Relaxed point defects in AgBS2 (I-42d)

Each is one defect in a periodic cell, named by the atoms that it adds and removes. Nearby atoms may have rearranged, and its site needn't be the most stable one. Unless it was free, the lattice is the bulk crystal's, which may come from another functional.

Zn in place of one B atom (Ag12B11S24Zn, charge -1), loosely relaxed in r2SCAN:
48
Lattice="-2.7494 -8.2482 4.2697 -8.2482 2.7494 4.2697 -8.2482 -2.7494 -4.2697" pbc="T T T"
B -11.133 -2.62 -2.234
Ag -8.278 -5.408 -2.15
S -9.782 -1.705 -1.325
S -6.63 -3.736 -1.162
S -4.018 -1.891 -1.15
S -9.606 -7.395 -1.126
S -12.396 -3.566 -1.095
Ag -11.111 -5.58 -0.094
Zn -8.302 -2.755 0.002
B -13.688 -2.698 0.017
B -2.734 -2.73 0.023
Ag -5.526 -0.331 0.015
Ag -11.091 -10.863 0.178
S -12.945 -6.887 1.003
S -7.436 -6.901 1.047
S -3.638 -4.142 1.042
S -12.665 -1.39 1.002
S -9.046 -9.681 1.054
S -14.598 -4.085 1.076
S -1.953 -1.327 1.098
S -9.339 -4.374 1.179
S -7.328 -1.245 1.375
Ag -10.93 -8.179 2.012
Ag -5.519 -8.157 2.063
B -13.75 -5.49 2.106
B -13.586 -0.103 2.072
B -8.391 -5.631 2.195
Ag -5.415 -2.771 2.159
Ag -10.843 -2.655 2.236
B -8.157 0.136 2.313
S -6.933 -4.647 3.085
S -15.125 -6.386 3.168
S -4.147 -6.36 3.191
S -12.335 -4.674 3.161
S -9.615 -6.544 3.382
S -9.536 -0.812 3.367
S -6.859 1.056 3.4
Ag -13.626 -8.133 4.226
B -16.496 -5.541 4.241
B -5.593 -5.494 4.194
B -11.004 -5.563 4.295
Ag -13.712 -2.896 4.268
Ag -8.169 -2.807 4.269
S -6.543 -6.887 5.131
S -10.127 -4.126 5.303
S -11.869 -6.839 5.455
Ag -8.237 -5.5 6.372
B -11 -2.753 6.377
